Relaxed point defects in ScZrC (R-3m)

Each is one defect in a periodic cell, named by the atoms that it adds and removes. Nearby atoms may have rearranged, and its site needn't be the most stable one. Unless it was free, the lattice is the bulk crystal's, which may come from another functional.

O in place of one C atom (C23OSc24Zr24), relaxed in r2SCAN:
72
Lattice="9.9937 5.7699 0 0 -11.5397 0 6.6624 3.8466 -10.887" pbc="T T T"
C 9.996 -1.919 -10.886
O 6.666 3.848 -10.886
C 13.329 3.846 -10.886
Sc 9.999 -3.725 -9.487
Sc 8.434 -1.021 -9.487
Sc 11.559 -1.018 -9.488
Sc 15.089 -1.014 -9.484
Sc 6.667 2.034 -9.484
Sc 13.327 2.044 -9.487
Sc 14.892 4.749 -9.488
Sc 8.238 4.756 -9.484
Sc 11.767 4.752 -9.487
Zr 6.667 -3.848 -9.414
Zr 9.995 1.928 -9.414
Zr 13.33 7.696 -9.415
C 6.667 -5.749 -8.21
C 5.036 -2.907 -8.17
C 8.299 -2.906 -8.173
C 11.699 -2.901 -8.173
C 9.994 0.045 -8.17
C 8.348 2.879 -8.21
C 11.626 2.87 -8.173
C 13.331 5.812 -8.173
C 14.978 8.647 -8.209
Sc 9.997 -1.921 -6.915
Sc 6.665 3.848 -6.921
Sc 13.329 3.848 -6.915
Zr 5.09 -4.766 -6.83
Zr 8.246 -4.766 -6.828
Zr 6.668 -2.029 -6.822
Zr 13.334 -2.019 -6.831
Zr 4.918 1.017 -6.831
Zr 8.411 1.022 -6.83
Zr 11.57 1.019 -6.822
Zr 9.989 3.754 -6.828
Zr 11.754 6.786 -6.82
C 6.668 -3.849 -5.442
C 3.335 1.925 -5.442
C 9.995 1.929 -5.442
Zr 6.674 -5.673 -4.056
Zr 5.093 -2.939 -4.063
Zr 8.252 -2.941 -4.054
Zr 11.745 -2.937 -4.054
Zr 3.329 0.1 -4.054
Zr 9.995 0.11 -4.063
Zr 4.909 2.834 -4.065
Zr 8.418 2.847 -4.056
Zr 11.573 2.847 -4.055
Sc 3.334 -5.768 -3.969
Sc 6.666 0.001 -3.969
Sc 9.998 5.772 -3.963
C 3.333 -7.732 -2.711
C 5.036 -4.79 -2.712
C 8.316 -4.798 -2.674
C 6.668 -1.964 -2.714
C 1.686 0.973 -2.676
C 4.965 0.983 -2.711
C 8.364 0.986 -2.712
C 11.627 0.987 -2.714
C 9.997 3.83 -2.674
Zr 6.668 -3.847 -1.47
Zr 3.334 1.925 -1.47
Zr 9.996 1.928 -1.47
Sc 1.771 -6.669 -1.397
Sc 4.896 -6.671 -1.398
Sc 3.336 -3.964 -1.398
Sc 9.996 -3.954 -1.401
Sc 1.574 -0.906 -1.401
Sc 5.104 -0.901 -1.397
Sc 8.229 -0.899 -1.398
Sc 6.664 1.806 -1.398
Sc 8.424 4.863 -1.401
